Relaxed structures from a DFT study of B on Al's site in GaAl7N8 (Cm)

They can include metastable forms and reference structures, such as a clean host or a free molecule. Learned potentials proposed many of the starting structures, and made any amorphous part.

A periodic cell (55 Al, 1 B, 8 Ga and 64 N atoms), relaxed in r2SCAN:
128
Lattice="-10.0192 -6.2314 0.0014 10.0192 -6.2314 -0.0014 -0.0004 -6.2314 10.7936" pbc="T T T"
Ga -4.994 -9.354 0.008
N 3.03 -9.362 0.011
Ga 4.995 -9.355 0.006
N -1.898 -9.343 0.006
N -6.93 -6.217 0.017
Al -5.014 -6.225 0.007
N -1.954 -6.232 -0.001
Ga -0.001 -6.232 0.001
N 3.121 -6.229 0.007
Al 5.034 -6.226 0.008
N 8.067 -6.235 0
N -1.899 -3.114 0.004
Al 0.007 -3.115 0.003
N 3.065 -3.119 0.002
Ga -0.002 -12.445 0.057
Al 0.002 -9.359 0.059
Al -2.437 -10.902 0.929
Al -7.506 -7.787 0.91
N -4.4 -7.752 0.926
Al -2.505 -7.79 0.908
N 0.623 -7.816 0.923
Al 2.512 -7.785 0.91
N 5.619 -7.762 0.925
Al 7.515 -7.795 0.907
N -4.385 -4.706 0.922
Al -2.494 -4.67 0.907
Al 2.512 -4.676 0.91
N 5.67 -4.706 0.942
N 0.62 -4.641 0.926
N 0.624 -1.593 0.921
Al 2.472 -10.909 0.958
N 0.545 -10.871 1.135
Al 0.003 -13.967 2.684
Al -5.003 -10.906 2.703
N -1.686 -10.901 2.701
B -0.018 -10.897 2.697
N 3.153 -10.909 2.702
N -6.914 -7.772 2.711
Al -5 -7.788 2.708
N -1.891 -7.795 2.698
Al 0 -7.848 2.686
N 3.102 -7.8 2.712
Al 5.019 -7.786 2.708
N 8.13 -7.792 2.695
Al -4.983 -4.675 2.704
N -1.887 -4.67 2.703
Al 0.012 -4.671 2.705
N 3.115 -4.678 2.707
N 0.532 -12.286 3.496
N 0.558 -9.53 3.456
N 5.676 -6.218 3.55
Al -2.422 -12.445 3.585
Al 2.468 -12.421 3.571
N -4.379 -9.36 3.589
Al -2.452 -9.366 3.582
Al 2.491 -9.391 3.574
Al -7.497 -9.338 3.6
N 5.615 -9.342 3.598
Al 7.517 -9.343 3.592
N 0.592 -6.266 3.594
N -4.37 -6.236 3.563
Al -2.475 -6.234 3.598
Al 2.496 -6.24 3.596
N 0.625 -3.082 3.558
Ga -0.004 -15.573 5.396
Ga -4.996 -12.459 5.388
N -1.898 -12.46 5.4
N 3.036 -12.46 5.378
Al 0.004 -12.42 5.359
Ga -0.002 -9.385 5.352
N 3.091 -9.351 5.382
N -6.9 -9.347 5.397
Al -4.987 -9.349 5.393
N -1.953 -9.349 5.396
Al 5.008 -9.346 5.39
N 8.066 -9.347 5.395
Ga -5.019 -6.232 5.388
N -1.899 -6.231 5.402
Al 0.004 -6.238 5.398
N 3.063 -6.232 5.391
Al -2.498 -14.016 6.302
N 0.614 -13.968 6.295
Al 2.511 -14.021 6.295
Al -7.502 -10.902 6.303
N -4.39 -10.873 6.323
Al -2.497 -10.908 6.306
N 0.615 -10.934 6.326
Al 2.504 -10.902 6.303
N 5.616 -10.872 6.316
Al 7.513 -10.908 6.299
N -4.395 -7.819 6.32
Al -2.497 -7.787 6.303
N 0.613 -7.776 6.299
Al 2.51 -7.795 6.296
N 5.623 -7.821 6.318
N 0.619 -4.707 6.321
Al 0.001 -17.139 8.105
Al -5.008 -14.023 8.1
N -1.894 -14.016 8.098
Al 0.008 -14.018 8.097
N 3.108 -14.03 8.097
N -6.908 -10.901 8.1
Al -5.008 -10.903 8.1
N -1.898 -10.909 8.102
Al 0.003 -10.907 8.101
N 3.114 -10.901 8.097
Al 5.015 -10.903 8.098
N 8.121 -10.909 8.094
Al -5.007 -7.79 8.1
N -1.895 -7.786 8.099
Al 0.006 -7.788 8.1
N 3.106 -7.789 8.097
Al -2.481 -15.578 8.996
N 0.587 -15.59 9.025
Al 2.493 -15.584 8.998
Al -7.502 -12.458 9.003
N -4.422 -12.463 8.998
Al -2.514 -12.464 8.993
N 0.632 -12.464 8.959
Al 2.529 -12.464 8.995
N 5.606 -12.461 8.996
Al 7.513 -12.463 8.991
N -4.389 -9.347 8.963
Al -2.489 -9.347 8.997
N 0.598 -9.347 8.997
Al 2.502 -9.347 8.992
N 5.64 -9.347 8.959
N 0.619 -6.221 8.987

A periodic cell (28 Al, 4 Ga and 32 N atoms), relaxed in HSE06:
64
Lattice="-5.0094 -6.2314 -5.3961 5.0094 -6.2314 5.3961 -5.0098 -6.2314 5.3975" pbc="T T T"
Al -5.004 -7.793 -2.695
N -4.384 -9.347 -1.833
Al -2.486 -9.347 -1.799
N -4.418 -6.231 -1.8
Al -2.512 -6.232 -1.802
Al -2.486 -3.116 -1.799
N -6.911 -12.463 0.006
Al -5.001 -12.463 0.005
N -6.963 -9.347 0.001
Ga -5.013 -9.347 -0.001
N -1.901 -9.347 0.006
Al -5.001 -6.231 0.005
N -1.953 -6.232 0
Ga -0.004 -6.231 -0.002
N -1.901 -3.116 0.006
Al -7.512 -10.907 0.908
N -4.398 -10.931 0.92
Al -2.502 -10.903 0.907
N 0.611 -10.879 0.92
N -4.398 -7.763 0.921
Al -2.502 -7.792 0.908
N 0.611 -7.815 0.92
Al -2.502 -4.672 0.908
N 0.611 -4.647 0.92
N 0.611 -1.584 0.92
N -6.907 -14.016 2.704
Al -5.004 -14.017 2.702
N -1.897 -14.025 2.704
N -6.907 -10.909 2.704
Al -5.004 -10.908 2.702
N -1.897 -10.901 2.704
Al 0.005 -10.902 2.701
Al -5.004 -7.786 2.702
N -1.897 -7.794 2.704
Al 0.005 -7.793 2.701
N -1.897 -4.669 2.704
Al 0.005 -4.67 2.701
N -4.419 -15.578 3.597
Al -2.512 -15.579 3.595
N -4.385 -12.463 3.564
Al -2.487 -12.463 3.598
N -4.418 -9.347 3.597
Al -2.512 -9.347 3.595
N 0.625 -9.347 3.563
N -4.385 -6.231 3.564
Al -2.487 -6.231 3.598
N 0.591 -6.231 3.597
Al 2.497 -6.231 3.595
Al -5.001 -15.578 5.402
N -1.901 -12.463 5.403
Al -5.001 -9.347 5.402
N -1.954 -9.347 5.397
Ga -0.004 -9.347 5.395
N 3.056 -6.231 5.397
Ga 5.006 -6.231 5.394
Al -2.503 -14.019 6.304
Al -2.503 -10.907 6.304
N 0.611 -10.931 6.317
Al -2.503 -7.787 6.304
N 0.611 -7.763 6.317
Al 2.507 -7.791 6.304
N -1.897 -14.016 8.1
N -1.897 -10.909 8.1
Al 0.005 -10.908 8.098

A periodic cell (27 Al, 1 B, 4 Ga and 32 N atoms), relaxed in HSE06:
64
Lattice="-5.0094 -6.2314 -5.3961 5.0094 -6.2314 5.3961 -5.0098 -6.2314 5.3975" pbc="T T T"
Al -5.017 -7.729 -2.717
N -4.488 -6.039 -1.911
N -4.397 -9.304 -1.839
Al -2.492 -9.327 -1.796
Al -2.549 -6.18 -1.836
Al -2.529 -3.146 -1.833
Al -5.008 -12.454 0.007
N -1.958 -12.458 0.002
N -6.93 -12.435 0.017
N -6.985 -9.352 0.012
Ga -5.019 -9.34 0.005
N -1.907 -9.329 0.006
N -1.974 -6.215 -0.03
N -1.92 -3.111 -0.029
Ga -0.011 -12.433 0.058
Al -0.007 -9.347 0.059
N -4.355 -10.926 0.922
Al -2.443 -10.891 0.921
Al -2.512 -7.771 0.893
N 0.612 -7.796 0.911
N -4.413 -7.719 0.892
Al -2.502 -4.658 0.901
N 0.601 -4.633 0.91
N 0.613 -1.586 0.91
Al -7.553 -10.898 0.952
N 0.536 -10.862 1.135
N -6.921 -13.991 2.707
Al -5.003 -14.015 2.702
N -1.905 -14.023 2.691
N -6.872 -10.897 2.696
Al -4.992 -10.895 2.691
N -1.688 -10.888 2.695
B -0.027 -10.888 2.691
Al -5.006 -7.772 2.702
N -1.907 -7.773 2.692
Al -0.01 -7.829 2.679
N -1.902 -4.659 2.7
Al 0.001 -4.662 2.698
N 0.543 -9.523 3.442
N -4.34 -12.445 3.535
N -4.427 -15.581 3.634
Al -2.516 -15.571 3.598
Al -2.423 -12.436 3.577
Al -2.454 -9.351 3.575
N -4.375 -9.344 3.574
N 0.583 -6.254 3.594
N -4.398 -6.209 3.596
Al -2.491 -6.217 3.604
Al 2.493 -6.231 3.596
Ga -0.011 -9.38 5.343
Ga -5.016 -12.451 5.367
N -1.905 -12.448 5.395
Al -0.005 -12.405 5.355
Al -5.006 -9.337 5.374
N -1.957 -9.34 5.392
Al -2.503 -14.001 6.297
Al -2.511 -10.898 6.3
N 0.612 -10.922 6.326
Al -2.5 -7.778 6.298
N 0.599 -7.781 6.29
Al 2.5 -7.794 6.289
N -1.915 -14.024 8.102
N -1.916 -10.898 8.101
Al -0.009 -10.895 8.107

A periodic cell (27 Al, 1 B, 4 Ga and 32 N atoms, charge +1, net moment 1 μB), relaxed in HSE06:
64
Lattice="-5.0094 -6.2314 -5.3961 5.0094 -6.2314 5.3961 -5.0098 -6.2314 5.3975" pbc="T T T"
Al -5.027 -7.78 -2.743
N -4.609 -5.998 -1.924
N -4.397 -9.307 -1.836
Al -2.494 -9.343 -1.79
Al -2.39 -6.207 -1.823
Al -5.008 -12.454 0.006
N -1.958 -12.46 0.005
N -6.931 -12.437 0.021
N -6.986 -9.355 0.017
Ga -5.022 -9.34 0.008
N -1.906 -9.331 0.009
N -1.983 -6.22 -0.021
N -1.922 -3.114 -0.029
Ga -0.013 -12.431 0.054
Al -0.007 -9.339 0.054
Al -7.557 -10.9 0.942
N -4.357 -10.926 0.927
Al -2.444 -10.896 0.907
Al -2.517 -7.784 0.905
N 0.612 -7.795 0.913
N -4.414 -7.722 0.897
Al -2.503 -4.65 0.911
N 0.601 -4.632 0.912
N 0.615 -1.584 0.907
N 0.533 -10.848 1.136
N -6.924 -14.002 2.705
Al -4.985 -14.033 2.695
N -1.913 -14.02 2.697
N -6.89 -10.905 2.7
Al -4.981 -10.888 2.687
N -1.68 -10.9 2.702
B -0.018 -10.82 2.656
Al -5.008 -7.771 2.709
N -1.909 -7.777 2.696
Al -0.013 -7.816 2.68
N -1.901 -4.662 2.702
Al 0 -4.67 2.702
N 0.539 -9.513 3.431
N -4.363 -12.448 3.539
N -4.425 -15.582 3.635
Al -2.513 -15.582 3.605
Al -2.44 -12.445 3.585
Al 2.476 -9.37 3.569
N -4.377 -9.35 3.575
Al -2.455 -9.342 3.588
N 0.585 -6.254 3.598
N -4.397 -6.209 3.599
Al -2.493 -6.218 3.606
Al 2.495 -6.233 3.597
Ga -0.011 -9.379 5.343
Ga -4.993 -12.451 5.388
N -1.911 -12.45 5.395
Al -0.016 -12.403 5.409
Al -5.009 -9.34 5.374
N -1.956 -9.343 5.394
Al -2.499 -14.008 6.305
Al -2.509 -10.895 6.308
N 0.614 -10.916 6.33
Al -2.5 -7.78 6.288
N 0.6 -7.782 6.289
Al 2.501 -7.796 6.281
N -1.916 -14.028 8.106
N -1.915 -10.901 8.104
Al -0.009 -10.896 8.112

A periodic cell (27 Al, 1 B, 4 Ga and 32 N atoms, charge +2), relaxed in HSE06:
64
Lattice="-5.0094 -6.2314 -5.3961 5.0094 -6.2314 5.3961 -5.0098 -6.2314 5.3975" pbc="T T T"
Al -5.039 -7.769 -2.689
N -4.512 -6.08 -1.894
Al -2.447 -3.182 -1.878
Al -7.526 -9.37 -1.779
N -4.397 -9.331 -1.835
Al -2.499 -9.35 -1.786
Al -2.551 -6.203 -1.824
Al -5.027 -12.451 0.01
N -6.962 -12.429 0.035
N -6.978 -9.359 0.026
Ga -5.011 -9.359 0.002
N -1.895 -9.351 0.019
N -1.988 -6.227 -0.024
N -1.949 -3.116 -0.047
Al -0.018 -9.268 0.074
N -4.34 -10.945 0.916
Al -2.44 -10.9 0.933
Al -2.514 -7.786 0.891
N -4.403 -7.738 0.878
N 0.62 -7.727 0.871
Al -2.49 -4.673 0.903
N 0.596 -4.631 0.926
N 0.604 -1.607 0.928
Al -7.468 -10.876 1.004
N 0.65 -10.489 1.51
Al -0.026 -7.803 2.6
N -1.917 -14.055 2.701
N -6.927 -14.013 2.717
N -6.804 -10.948 2.726
Al -4.945 -10.923 2.693
N -1.705 -10.946 2.723
Al -5 -7.822 2.651
N -1.9 -7.802 2.695
N -1.909 -4.68 2.703
Al -0.009 -4.677 2.709
Al -5.015 -14.011 2.764
B -0.122 -11.039 2.772
N 0.654 -9.653 2.943
N -4.332 -12.46 3.55
Al -2.442 -12.481 3.602
N -4.367 -9.355 3.584
Al -2.452 -9.374 3.571
N 0.568 -6.297 3.601
N -4.381 -6.248 3.564
Al -2.468 -6.235 3.606
Al 2.465 -6.248 3.576
N -4.434 -15.608 3.663
Ga -5.115 -6.492 5.264
N -1.902 -12.454 5.406
Ga -5.035 -12.417 5.356
Al -0.018 -12.435 5.365
Al -5.019 -9.386 5.372
N -1.956 -9.342 5.396
N 3.055 -6.241 5.399
Ga -0.108 -9.369 5.683
Al -2.498 -14 6.292
Al -2.531 -10.93 6.309
N 0.617 -10.947 6.342
Al -2.512 -7.764 6.321
N 0.597 -7.763 6.326
Al 2.492 -7.82 6.314
N -1.904 -14.036 8.102
N -1.92 -10.918 8.106
Al -0.024 -10.918 8.145

A periodic cell (27 Al, 1 B, 4 Ga and 32 N atoms, charge -2), relaxed in HSE06:
64
Lattice="-5.0094 -6.2314 -5.3961 5.0094 -6.2314 5.3961 -5.0098 -6.2314 5.3975" pbc="T T T"
Al -4.986 -7.811 -2.669
N -4.406 -9.423 -1.858
Al -2.511 -9.334 -1.834
Al -2.562 -6.251 -1.799
Al -2.531 -3.164 -1.824
N -4.354 -6.452 -1.68
N -1.986 -9.314 -0.055
N -1.977 -12.453 0.005
N -6.929 -12.438 0.018
N -6.956 -9.35 0.022
Ga -5 -9.345 -0.009
Al -4.968 -6.245 -0.003
N -1.918 -6.217 0.003
N -1.915 -3.114 -0.011
Al -0.002 -3.104 -0.001
Ga -0.018 -12.421 0.104
Al -0.076 -9.291 0.22
N 0.709 -7.686 0.849
N -4.388 -10.952 0.899
Al -2.492 -10.861 0.891
Al -2.529 -7.778 0.902
Al -2.501 -4.67 0.911
N 0.619 -4.615 0.91
N 0.618 -1.601 0.925
Al -7.551 -10.901 0.968
N -4.42 -7.773 0.981
N 0.586 -10.871 1.063
B -0.261 -10.133 2.261
N -1.748 -10.8 2.637
Al -0.077 -7.955 2.552
N -6.872 -14.018 2.678
Al -4.971 -14.023 2.711
N -1.894 -14.032 2.691
N -6.872 -10.933 2.721
Al -4.989 -10.905 2.679
N -1.982 -7.719 2.712
N -1.919 -4.651 2.713
Al -0.013 -4.732 2.689
Al -5.007 -7.779 2.751
N -4.288 -12.428 3.506
N 0.599 -9.47 3.503
Al -2.538 -15.56 3.625
Al -2.326 -12.398 3.552
N -4.404 -9.356 3.605
Al -2.492 -9.318 3.558
N 0.562 -6.305 3.565
Al 2.464 -6.254 3.585
N -4.422 -6.203 3.633
Al -2.521 -6.195 3.621
N -4.437 -15.565 3.671
Ga -4.97 -12.416 5.333
Ga 0.002 -9.41 5.335
N -1.859 -12.427 5.389
N -1.954 -9.341 5.376
Al -0.004 -6.258 5.37
Al -2.456 -13.98 6.288
Al -2.494 -10.901 6.291
Al -2.493 -7.779 6.299
N 0.609 -7.795 6.29
Al 2.501 -7.796 6.298
N 0.619 -10.947 6.362
N -1.898 -14.035 8.113
N -1.916 -10.917 8.093
Al -0.011 -10.88 8.149

A periodic cell (27 Al, 1 B, 4 Ga and 32 N atoms, charge -1, net moment 1 μB), relaxed in HSE06:
64
Lattice="-5.0094 -6.2314 -5.3961 5.0094 -6.2314 5.3961 -5.0098 -6.2314 5.3975" pbc="T T T"
Al -4.984 -7.801 -2.668
N -4.399 -9.407 -1.84
Al -2.502 -9.332 -1.819
Al -2.566 -6.25 -1.798
Al -2.537 -3.163 -1.831
N -4.371 -6.412 -1.699
N -1.969 -12.452 0.008
N -6.936 -12.435 0.017
N -6.972 -9.354 0.019
Ga -5.008 -9.342 0.004
N -1.94 -9.316 -0.028
Al -4.976 -6.249 -0.008
N -1.919 -6.219 -0.002
N -1.923 -3.114 -0.023
Al -0.003 -3.107 0
Ga -0.018 -12.423 0.099
Al -0.037 -9.303 0.076
N -4.381 -10.944 0.915
Al -2.487 -10.868 0.89
Al -2.521 -7.77 0.898
N 0.653 -7.754 0.883
Al -2.499 -4.672 0.9
N 0.616 -4.628 0.912
N 0.616 -1.594 0.925
Al -7.556 -10.898 0.967
N -4.412 -7.77 0.98
N 0.544 -10.817 1.078
B -0.234 -10.293 2.354
N -1.72 -10.797 2.642
Al -0.043 -7.839 2.628
N -6.872 -14.018 2.687
Al -4.973 -14.016 2.692
N -1.893 -14.032 2.687
N -6.886 -10.93 2.718
Al -4.998 -10.907 2.691
Al -5.017 -7.782 2.745
N -1.94 -7.742 2.704
N -1.914 -4.66 2.704
Al -0.009 -4.706 2.691
N 0.554 -9.454 3.444
N -4.29 -12.436 3.515
N -4.423 -15.57 3.636
Al -2.518 -15.567 3.608
Al -2.334 -12.411 3.56
N -4.402 -9.355 3.603
Al -2.496 -9.317 3.573
N 0.574 -6.275 3.583
N -4.417 -6.206 3.627
Al -2.515 -6.204 3.614
Al 2.482 -6.24 3.593
Ga -4.977 -12.435 5.345
Ga -0.009 -9.406 5.333
N -1.878 -12.441 5.398
N -1.957 -9.34 5.38
Al -0.007 -6.24 5.388
Al -2.479 -13.993 6.294
Al -2.496 -10.902 6.295
N 0.617 -10.943 6.339
Al -2.494 -7.778 6.305
N 0.608 -7.793 6.273
Al 2.503 -7.797 6.294
N -1.916 -14.033 8.114
N -1.911 -10.911 8.097
Al -0.008 -10.891 8.122

A periodic cell (27 Al, 1 B, 4 Ga and 32 N atoms), relaxed in DD-RSH-CAM:
64
Lattice="-5.0094 -6.2314 -5.3961 5.0094 -6.2314 5.3961 -5.0098 -6.2314 5.3975" pbc="T T T"
Al -5.017 -7.73 -2.719
N -4.486 -6.04 -1.91
N -4.396 -9.304 -1.841
Al -2.492 -9.327 -1.798
Al -2.547 -6.178 -1.836
Al -2.526 -3.147 -1.834
Al -5.008 -12.454 0.008
N -1.961 -12.458 0.002
N -6.932 -12.436 0.017
N -6.987 -9.352 0.012
Ga -5.017 -9.34 0.005
N -1.909 -9.329 0.005
N -1.976 -6.214 -0.029
N -1.922 -3.111 -0.028
Ga -0.011 -12.436 0.059
Al -0.009 -9.345 0.06
N -4.355 -10.927 0.923
Al -2.443 -10.891 0.919
Al -2.512 -7.769 0.893
N 0.612 -7.798 0.912
N -4.412 -7.718 0.894
Al -2.503 -4.659 0.902
N 0.602 -4.632 0.911
N 0.614 -1.588 0.912
Al -7.551 -10.897 0.953
N 0.538 -10.861 1.133
N -6.921 -13.991 2.706
Al -5.003 -14.014 2.702
N -1.905 -14.023 2.691
N -6.871 -10.897 2.696
Al -4.991 -10.896 2.69
N -1.689 -10.887 2.695
B -0.025 -10.886 2.689
Al -5.005 -7.772 2.702
N -1.907 -7.773 2.691
Al -0.011 -7.83 2.677
N -1.902 -4.659 2.7
Al 0 -4.661 2.697
N 0.545 -9.522 3.442
N -4.338 -12.444 3.534
N -4.427 -15.581 3.634
Al -2.516 -15.571 3.599
Al -2.422 -12.437 3.577
N -4.375 -9.345 3.575
Al -2.454 -9.35 3.576
N 0.583 -6.254 3.594
N -4.397 -6.209 3.594
Al -2.491 -6.217 3.603
Al 2.493 -6.231 3.596
Ga -0.011 -9.382 5.345
Ga -5.014 -12.451 5.368
N -1.907 -12.448 5.396
Al -0.007 -12.405 5.357
Al -5.007 -9.337 5.376
N -1.96 -9.341 5.392
Al -2.504 -14.002 6.297
Al -2.511 -10.897 6.3
N 0.612 -10.925 6.328
Al -2.501 -7.779 6.298
N 0.6 -7.779 6.29
Al 2.5 -7.794 6.289
N -1.916 -14.024 8.101
N -1.916 -10.899 8.101
Al -0.008 -10.895 8.107

A periodic cell (27 Al, 1 B, 4 Ga and 32 N atoms, charge -1, net moment 1 μB), relaxed in DD-RSH-CAM:
64
Lattice="-5.0094 -6.2314 -5.3961 5.0094 -6.2314 5.3961 -5.0098 -6.2314 5.3975" pbc="T T T"
Al -4.983 -7.805 -2.666
N -4.397 -9.409 -1.841
Al -2.501 -9.334 -1.82
Al -2.564 -6.253 -1.796
Al -2.536 -3.164 -1.833
N -4.366 -6.424 -1.691
N -1.97 -12.452 0.008
N -6.938 -12.434 0.018
N -6.974 -9.353 0.019
Ga -5.007 -9.343 0.005
N -1.943 -9.316 -0.029
Al -4.976 -6.253 -0.004
N -1.921 -6.219 0
N -1.925 -3.114 -0.022
Al -0.003 -3.107 0.001
Ga -0.018 -12.423 0.099
Al -0.039 -9.3 0.075
N -4.38 -10.946 0.917
Al -2.487 -10.868 0.888
Al -2.521 -7.77 0.9
N 0.654 -7.755 0.884
Al -2.5 -4.672 0.901
N 0.617 -4.626 0.913
N 0.616 -1.595 0.928
Al -7.557 -10.896 0.969
N -4.41 -7.771 0.982
N 0.544 -10.811 1.075
B -0.233 -10.289 2.351
N -1.721 -10.794 2.64
Al -0.044 -7.835 2.626
N -6.873 -14.02 2.686
Al -4.974 -14.016 2.69
N -1.891 -14.032 2.688
N -6.887 -10.931 2.719
Al -4.999 -10.907 2.691
Al -5.016 -7.782 2.745
N -1.941 -7.74 2.704
N -1.913 -4.66 2.704
Al -0.009 -4.704 2.69
N 0.554 -9.448 3.441
N -4.292 -12.436 3.514
N -4.422 -15.571 3.634
Al -2.518 -15.567 3.608
Al -2.335 -12.411 3.559
N -4.402 -9.355 3.604
Al -2.496 -9.314 3.574
N 0.575 -6.273 3.584
N -4.415 -6.206 3.624
Al -2.515 -6.204 3.614
Al 2.482 -6.24 3.593
Ga -4.976 -12.435 5.347
Ga -0.009 -9.406 5.333
N -1.879 -12.441 5.397
N -1.959 -9.34 5.38
Al -0.008 -6.24 5.389
Al -2.48 -13.993 6.293
Al -2.497 -10.902 6.294
N 0.618 -10.946 6.338
Al -2.495 -7.779 6.305
N 0.609 -7.79 6.274
Al 2.503 -7.796 6.295
N -1.916 -14.032 8.113
N -1.91 -10.912 8.096
Al -0.007 -10.893 8.12

A periodic cell (27 Al, 1 B, 4 Ga and 32 N atoms, charge -2), relaxed in DD-RSH-CAM:
64
Lattice="-5.0094 -6.2314 -5.3961 5.0094 -6.2314 5.3961 -5.0098 -6.2314 5.3975" pbc="T T T"
Al -4.984 -7.815 -2.669
N -4.404 -9.42 -1.857
Al -2.511 -9.338 -1.834
Al -2.56 -6.254 -1.796
Al -2.532 -3.162 -1.821
N -4.347 -6.47 -1.67
N -1.989 -9.313 -0.054
N -1.972 -12.453 0.005
N -6.923 -12.442 0.017
N -6.958 -9.35 0.022
Ga -4.999 -9.347 -0.009
Al -4.964 -6.248 0
N -1.917 -6.218 0.005
N -1.911 -3.113 -0.007
Ga -0.012 -12.422 0.102
Al -0.077 -9.287 0.22
N -4.391 -10.95 0.907
Al -2.496 -10.863 0.889
Al -2.532 -7.775 0.904
N 0.708 -7.687 0.851
Al -2.5 -4.672 0.91
N 0.621 -4.618 0.913
N 0.618 -1.602 0.926
Al -7.554 -10.903 0.963
N -4.421 -7.775 0.983
N 0.584 -10.864 1.058
B -0.267 -10.131 2.258
N -1.757 -10.8 2.636
Al -0.079 -7.953 2.55
N -6.872 -14.021 2.679
Al -4.972 -14.022 2.707
N -1.893 -14.032 2.692
N -6.879 -10.931 2.718
Al -4.995 -10.907 2.684
Al -5.008 -7.777 2.748
N -1.983 -7.719 2.715
N -1.916 -4.652 2.711
Al -0.009 -4.725 2.691
N -4.294 -12.43 3.505
N 0.599 -9.462 3.496
Al -2.539 -15.563 3.625
Al -2.333 -12.401 3.553
N -4.408 -9.354 3.603
Al -2.495 -9.316 3.561
N 0.561 -6.299 3.565
Al 2.463 -6.253 3.587
N -4.421 -6.205 3.629
Al -2.522 -6.195 3.621
N -4.438 -15.566 3.661
Ga -4.967 -12.416 5.335
Ga 0.007 -9.408 5.333
N -1.856 -12.427 5.39
Al -5.005 -9.339 5.399
N -1.95 -9.339 5.375
Al 0.003 -6.254 5.371
Al -2.46 -13.981 6.287
Al -2.492 -10.898 6.29
Al -2.494 -7.781 6.299
N 0.61 -7.793 6.289
Al 2.501 -7.793 6.299
N 0.621 -10.947 6.358
N -1.9 -14.034 8.112
N -1.912 -10.919 8.091
Al -0.008 -10.884 8.144

A periodic cell (27 Al, 1 B, 4 Ga and 32 N atoms, charge +1, net moment 1 μB), relaxed in DD-RSH-CAM:
64
Lattice="-5.0094 -6.2314 -5.3961 5.0094 -6.2314 5.3961 -5.0098 -6.2314 5.3975" pbc="T T T"
Al -5.03 -7.799 -2.755
N -4.634 -5.995 -1.925
N -4.394 -9.309 -1.837
Al -2.494 -9.344 -1.791
Al -2.33 -6.212 -1.82
Al -5.006 -12.455 0.007
N -1.957 -12.461 0
N -6.93 -12.437 0.019
N -6.985 -9.355 0.018
Ga -5.021 -9.34 0.007
N -1.908 -9.33 0.008
N -1.981 -6.219 -0.015
N -1.921 -3.113 -0.025
Ga -0.013 -12.432 0.054
Al -0.007 -9.338 0.055
Al -7.556 -10.9 0.944
N -4.358 -10.925 0.923
Al -2.447 -10.899 0.905
Al -2.521 -7.783 0.906
N 0.608 -7.797 0.915
N -4.416 -7.722 0.901
Al -2.509 -4.649 0.911
N 0.599 -4.631 0.916
N 0.613 -1.588 0.904
N 0.535 -10.847 1.133
B -0.032 -10.808 2.65
N -6.916 -14.009 2.7
Al -4.976 -14.029 2.692
N -1.906 -14.021 2.697
N -6.883 -10.904 2.7
Al -4.974 -10.89 2.684
N -1.694 -10.893 2.698
Al -5.007 -7.773 2.712
N -1.907 -7.775 2.695
Al -0.012 -7.818 2.68
N -1.901 -4.66 2.701
Al -0.001 -4.669 2.703
N 0.543 -9.511 3.434
N -4.359 -12.447 3.538
N -4.426 -15.579 3.633
Al -2.516 -15.58 3.608
Al -2.441 -12.443 3.583
Al 2.479 -9.371 3.569
N -4.378 -9.35 3.573
Al -2.458 -9.34 3.588
N 0.582 -6.253 3.597
N -4.397 -6.21 3.597
Al -2.494 -6.216 3.604
Al 2.491 -6.234 3.595
Ga -0.014 -9.379 5.344
Ga -4.988 -12.45 5.388
N -1.912 -12.451 5.398
Al -0.024 -12.403 5.435
Al -5.006 -9.343 5.371
N -1.958 -9.34 5.395
Al -2.507 -14.014 6.306
Al -2.515 -10.89 6.307
N 0.609 -10.916 6.336
Al -2.503 -7.778 6.286
N 0.6 -7.782 6.288
Al 2.497 -7.791 6.281
N -1.914 -14.029 8.104
N -1.913 -10.901 8.102
Al -0.008 -10.897 8.12

A periodic cell (27 Al, 1 B, 4 Ga and 32 N atoms, charge +2), relaxed in DD-RSH-CAM:
64
Lattice="-5.0094 -6.2314 -5.3961 5.0094 -6.2314 5.3961 -5.0098 -6.2314 5.3975" pbc="T T T"
Al -5.039 -7.772 -2.692
N -4.514 -6.08 -1.896
Al -2.443 -3.181 -1.882
Al -7.526 -9.368 -1.778
N -4.392 -9.331 -1.837
Al -2.496 -9.349 -1.786
Al -2.549 -6.2 -1.823
Al -5.024 -12.454 0.012
N -6.962 -12.43 0.037
N -6.975 -9.357 0.025
Ga -5.006 -9.357 -0.001
N -1.893 -9.35 0.022
N -1.988 -6.225 -0.024
N -1.951 -3.121 -0.045
Al -0.016 -9.261 0.076
N -4.342 -10.946 0.918
Al -2.443 -10.903 0.93
Al -2.515 -7.782 0.892
N -4.402 -7.738 0.881
N 0.621 -7.726 0.871
Al -2.498 -4.678 0.906
N 0.592 -4.632 0.925
N 0.601 -1.611 0.926
Al -7.466 -10.87 1.003
N 0.652 -10.483 1.513
Al -0.023 -7.803 2.594
N -1.915 -14.055 2.698
N -6.926 -14.012 2.716
N -6.805 -10.946 2.722
Al -4.947 -10.926 2.693
N -1.703 -10.946 2.722
Al -4.995 -7.82 2.651
N -1.895 -7.803 2.696
N -1.907 -4.678 2.704
Al -0.008 -4.673 2.707
Al -5.013 -14.005 2.768
B -0.12 -11.036 2.77
N 0.659 -9.653 2.933
N -4.329 -12.457 3.55
Al -2.44 -12.481 3.601
N -4.367 -9.358 3.582
Al -2.451 -9.372 3.573
N -4.379 -6.25 3.564
N 0.567 -6.296 3.6
Al 2.463 -6.251 3.574
Al -2.468 -6.235 3.605
N -4.434 -15.607 3.663
Ga -5.123 -6.504 5.257
N -1.899 -12.452 5.405
Ga -5.032 -12.418 5.355
Al -0.015 -12.435 5.368
Al -5.018 -9.389 5.372
N -1.962 -9.344 5.4
N 3.049 -6.245 5.398
Ga -0.116 -9.368 5.695
Al -2.499 -14 6.288
Al -2.537 -10.931 6.312
N 0.611 -10.947 6.349
Al -2.518 -7.765 6.322
N 0.594 -7.763 6.332
Al 2.485 -7.822 6.314
N -1.901 -14.036 8.097
N -1.918 -10.92 8.106
Al -0.022 -10.924 8.152
